Relaxed structures from a DFT study of the aqueous cleavage of the Si-Si bond of Si(OSiH3)(SiH3)2-SiH3 (a cluster model of silicon under its native oxide) by F⁻; 3 further explicit waters

They can include metastable forms and fragments. Learned potentials proposed many of the starting structures.

The reactants' complex (1 F, 18 H, 4 O and 5 Si atoms, charge -1, singlet), relaxed in B3LYP-D4 in a continuum of water:
28
pbc="F F F"
Si -2.325 0.429 -3.488
O -2.126 -0.248 -2.01
Si -1.134 -0.118 -0.633
Si -1.93 -1.777 0.81
Si 1.061 -0.476 -1.365
Si -1.461 2.045 0.209
F 0.318 0.007 1.374
O 3.97 -0.26 2.288
O 2.124 1.81 1.832
O 1.727 -1.956 2.315
H -1.42 1.598 -3.652
H -2.019 -0.565 -4.546
H -3.73 0.88 -3.644
H -2.323 -1.226 2.133
H -3.139 -2.441 0.238
H -0.921 -2.845 1.034
H 1.661 -1.698 -0.768
H 1.954 0.675 -1.068
H 1.088 -0.667 -2.848
H -0.216 2.858 0.171
H -2.475 2.776 -0.609
H -1.961 2.034 1.61
H 3.279 -0.959 2.31
H 3.443 0.551 2.111
H 2.256 2.296 1.005
H 1.4 1.152 1.627
H 1.146 -1.237 1.938
H 1.754 -2.637 1.626

The products' complex (1 F, 18 H, 4 O and 5 Si atoms, charge -1, singlet), relaxed in B3LYP-D4 in a continuum of water:
28
pbc="F F F"
Si -1.994 -0.413 2.343
O -0.693 -0.667 1.398
Si -0.376 -0.824 -0.338
Si -1.141 1.326 -0.942
Si -1.729 -2.722 -0.697
Si 1.655 1.69 2.46
F 0.032 -0.995 -2.14
O 1.282 -1.082 -0.06
O 3.113 0.655 -1.255
O 1.669 0.441 -3.694
H -3.256 -0.474 1.551
H -1.938 0.92 2.999
H -2.068 -1.446 3.409
H -2.18 1.244 -2.01
H -0.047 2.176 -1.496
H -1.756 2.096 0.18
H -2.815 -2.448 -1.684
H -0.933 -3.854 -1.26
H -2.401 -3.244 0.53
H 1.02 2.075 1.18
H 2.298 0.361 2.333
H 0.642 1.653 3.54
H 2.495 0.048 -0.791
H 1.477 -1.087 0.889
H 2.731 0.703 -2.156
H 1.199 1.254 -3.934
H 1.02 -0.078 -3.163
H 2.695 2.693 2.807

An intermediate (1 F, 18 H, 4 O and 5 Si atoms, charge -1, singlet), relaxed in B3LYP-D4 in a continuum of water:
28
pbc="F F F"
Si 0.46 3.18 0.654
O -0.124 1.666 0.475
Si 0.526 -0.022 0.575
Si 1.526 0.014 -1.553
Si 2.056 0.213 2.344
Si -1.571 -0.766 1.329
F 1.105 -1.885 0.57
O -2.112 -1.359 -2.236
O -0.323 -3.226 -1.224
O -1.749 1.415 -1.882
H 0.172 3.719 2.01
H 1.935 3.22 0.45
H -0.179 4.076 -0.345
H 1.616 1.392 -2.117
H 2.922 -0.506 -1.466
H 0.83 -0.825 -2.566
H 2.075 1.577 2.952
H 3.452 -0.083 1.913
H 1.737 -0.742 3.444
H -2.718 -0.118 0.635
H -1.685 -0.362 2.764
H -1.795 -2.237 1.29
H -2.966 -1.605 -1.848
H -1.471 -2.014 -1.865
H 0.222 -2.791 -0.522
H -0.821 -3.917 -0.762
H -1.863 0.442 -1.971
H -1.255 1.542 -1.047

An intermediate (1 F, 18 H, 4 O and 5 Si atoms, charge -1, singlet), relaxed in B3LYP-D4 in a continuum of water:
28
pbc="F F F"
Si 1.362 -3.599 0.94
O 1.292 -2.246 0.013
Si 1.301 -0.597 -0.091
Si 0.508 0.432 1.858
Si 0.605 0.07 -2.222
Si -1.84 -1.579 -0.04
F 2.938 -0.301 -0.072
O -0.751 3.761 -0.561
O -2.564 1.728 -0.308
O 1.747 2.598 -0.396
H 0.46 -4.626 0.372
H 0.971 -3.3 2.339
H 2.754 -4.118 0.932
H -0.494 1.486 1.584
H -0.081 -0.562 2.794
H 1.641 1.08 2.59
H 1.779 0.545 -3.016
H -0.38 1.174 -2.185
H 0.021 -1.073 -2.972
H -1.586 -2.512 1.134
H -1.713 -2.601 -1.158
H -3.366 -1.56 0.046
H -0.936 4.363 0.177
H -1.411 3.03 -0.464
H -2.14 0.836 -0.233
H -3.13 1.66 -1.093
H 2.147 2.875 0.441
H 0.863 3.036 -0.409

A reactant or product on its own (12 H, 1 O and 5 Si atoms, singlet), relaxed in B3LYP-D4 in a continuum of water:
18
pbc="F F F"
Si -1.053 0.583 2.616
O -0.591 -0.292 1.3
Si 0.07 -0.234 -0.226
Si 2.271 0.591 -0.116
Si 0.07 -2.42 -1.088
Si -1.213 1.175 -1.609
H 0.11 1.326 3.163
H -1.571 -0.36 3.632
H -2.113 1.548 2.233
H 2.855 0.616 -1.483
H 2.29 1.974 0.434
H 3.12 -0.27 0.751
H -1.315 -2.955 -1.17
H 0.876 -3.326 -0.227
H 0.66 -2.408 -2.453
H -2.615 0.69 -1.71
H -0.616 1.198 -2.971
H -1.234 2.564 -1.076
